Relaxed surfaces of PbZrO4 (P2/c)

Miller indices refer to the conventional cell with roughly a = 5.0 Å, b = 5.9 Å, c = 5.4 Å, beta = 90.5°. A slab's termination, or an adsorbate's site, needn't be the most stable one. Unless it was free, the lattice is the bulk crystal's, which may come from another functional.

A (11-1) slab (32 O, 8 Pb and 8 Zr atoms), relaxed in r2SCAN:
48
Lattice="7.3379 0 0 -3.4145 6.925 0 0 0 26.7381" pbc="T T F"
O -0.414 4.996 7.566
O 2.439 4.875 7.787
O 4.74 2.743 7.884
O 0.645 2.319 8.393
O 2.834 0.674 8.549
Pb 2.764 2.932 8.456
Zr 0.991 6.04 8.502
Zr -1.038 3.576 8.768
Pb 0.814 0.2 9.029
O 6.047 0.339 9.333
O -2.405 5.098 9.643
O 0.482 4.86 10
O 2.966 3.103 10.597
O 5.852 2.955 10.82
O 0.901 0.859 11.082
Pb 6.1 0.981 11.539
Zr 4.429 4.386 11.547
O 3.997 0.434 11.613
O 2.859 5.71 11.888
Zr 2.47 1.752 12.081
Pb 0.756 5.171 12.074
O -1.367 5.299 12.566
O 0.992 3.182 12.776
O 3.902 3.029 13.064
O 6.342 1.197 13.674
O 1.914 1.045 13.962
O 0.858 5.852 14.172
Zr 0.435 2.474 14.657
Pb -1.265 5.98 14.664
O 3.97 5.441 14.85
O -1.091 3.792 15.125
Pb 4.143 3.245 15.2
Zr 2.4 6.765 15.191
O 2.004 3.367 15.656
O 4.391 1.271 15.918
O -0.06 1.123 16.142
O -0.991 6.291 16.739
O 1.896 6.053 17.095
O 4.196 3.887 17.405
Pb 2.091 4.026 17.709
Zr 3.944 0.65 17.97
O 0.072 3.552 18.189
Zr -1.5 5.111 18.236
Pb 0.142 1.294 18.283
O 2.261 1.907 18.345
O 5.503 1.483 18.855
O -2.948 6.276 18.951
O -0.095 6.155 19.173
